Relaxed structures: I41/amd LuVO4(110) on P42/mnm SnO2(100)

1 cell of LuVO4(110) on 2 of SnO2(100), with [1-11] along [01-1]; the film is strained by +3.5% and −3.2% in the plane and +0.5% along its normal. The learned potential PET-MAD placed the film on the substrate, for up to three pairs of terminations. DFT then relaxed up to 6 Å on each side of the interface, with the rest of the substrate held and the rest of the film rigid, and the same atoms of each slab alone.

The interface (8 Lu, 64 O, 16 Sn and 8 V atoms), relaxed in r2SCAN+rVV10:
96
Lattice="3.2048 4.7519 0 -3.2048 4.7519 0 0 0 51.84" pbc="T T F"
O -0.001 1.725 6.719
O -0.001 6.477 6.719
Sn -1.604 7.073 7.753
Sn 1.601 7.073 7.753
O 0 3.425 8.612
O 0 8.177 8.612
O -1.604 5.725 9.27
O 1.601 5.725 9.27
Sn -0.001 0.005 10.155
Sn -0.001 4.757 10.155
O -1.604 3.822 11.062
O 1.601 3.822 11.062
O 0 1.451 11.614
O 0 6.203 11.614
Sn -1.602 2.376 12.527
Sn 1.602 2.376 12.527
O 0 3.3 13.45
O 0 8.052 13.45
O -1.602 5.676 13.979
O 1.602 5.676 13.979
Sn 0 0 14.902
Sn 0 4.752 14.902
O -1.602 3.828 15.826
O 1.602 3.828 15.826
O 0 1.452 16.355
O 0 6.204 16.355
Sn -1.602 2.376 17.279
Sn 1.602 2.376 17.279
O 0 3.3 18.202
O 0 8.052 18.202
O -1.602 5.676 18.731
O 1.602 5.676 18.731
Sn 0 0 19.654
Sn 0 4.752 19.654
O -1.605 3.844 20.591
O 1.606 3.828 20.57
O -0.019 1.481 21.072
O 0.023 6.205 21.104
Sn -1.585 2.384 22.045
Sn 1.593 2.362 21.999
O 0.028 3.31 22.975
O -0.016 7.994 22.952
O -1.658 5.605 23.356
O 1.654 5.658 23.504
Sn -0.03 4.846 24.388
Sn 0.029 9.424 24.385
O -1.561 3.852 25.302
O 1.61 3.91 25.465
O -0.178 6.458 25.586
O 0.124 1.395 25.91
V 1.365 2.399 26.611
Lu 1.44 7.113 26.825
O 0.215 3.308 27.562
O -0.927 6.507 27.891
O -2.348 3.906 28.238
O 1.715 5.607 28.348
V 2.894 4.71 29.222
Lu -0.333 4.767 29.157
O 1.829 3.75 30.127
O -2.456 5.636 30.169
O -0.864 3.306 30.723
O 0.23 6.126 30.776
Lu 1.295 2.352 31.713
V 1.292 7.106 31.677
O -0.721 1.568 32.635
O 0.101 7.888 32.638
O 0.882 3.942 33.167
O -1.501 5.511 33.166
V -0.31 4.727 34.126
Lu 2.897 4.731 34.09
O -1.321 3.721 35.05
O 0.697 5.743 35.045
O 0.281 1.344 35.693
O -0.907 8.121 35.694
V 1.292 2.354 36.615
Lu 1.295 7.104 36.651
O 0.102 3.136 37.575
O -0.721 6.32 37.572
O -2.323 3.942 38.105
O 1.704 5.511 38.104
Lu -0.308 4.731 39.028
V 2.895 4.727 39.063
O 1.843 3.77 39.99
O -2.463 5.687 39.99
O -0.831 3.289 40.644
O 0.21 6.166 40.649
Lu 1.296 2.352 41.625
V 1.294 7.105 41.557
O -0.788 1.437 42.471
O 0.17 8.018 42.474
O 0.793 3.747 43.218
O -1.418 5.72 43.236
Lu 2.9 4.731 43.956
V -0.306 4.728 44.188
O -1.565 3.98 45.036
O 0.964 5.455 45.043

The strained slab of I41/amd LuVO4(110) alone (8 Lu, 32 O and 8 V atoms), relaxed in r2SCAN+rVV10:
48
Lattice="3.2048 4.7519 0 -3.2048 4.7519 0 0 0 33.6" pbc="T T F"
O 0.04 1.623 7.204
O -0.603 7.822 7.204
V 1.32 2.348 8.051
Lu 1.321 7.1 8.269
O 0.225 3.333 9.017
O -0.791 6.116 9.019
O -2.349 3.81 9.73
O 1.784 5.637 9.729
Lu -0.282 4.724 10.582
V 2.922 4.724 10.64
O 1.845 3.789 11.559
O -2.41 5.66 11.559
O -0.826 3.305 12.18
O 0.259 6.146 12.18
Lu 1.323 2.346 13.142
V 1.32 7.101 13.107
O -0.693 1.562 14.064
O 0.129 7.883 14.067
O 0.909 3.936 14.597
O -1.474 5.505 14.595
Lu 2.924 4.726 15.519
V -0.282 4.722 15.555
O -1.294 3.715 16.479
O 0.725 5.738 16.474
O 0.308 1.338 17.122
O -0.879 8.116 17.124
V 1.32 2.349 18.044
Lu 1.323 7.098 18.08
O 0.129 3.131 19.005
O -0.693 6.314 19.002
O -2.296 3.936 19.535
O 1.731 5.505 19.533
Lu -0.28 4.726 20.457
V 2.923 4.722 20.492
O 1.871 3.764 21.419
O -2.436 5.681 21.419
O -0.803 3.284 22.073
O 0.238 6.161 22.078
V 1.322 7.099 22.986
Lu 1.323 2.347 23.054
O -0.761 1.431 23.901
O 0.198 8.013 23.903
O 0.821 3.741 24.647
O -1.391 5.714 24.666
Lu 2.928 4.725 25.385
V -0.279 4.722 25.617
O -1.538 3.974 26.466
O 0.991 5.449 26.472
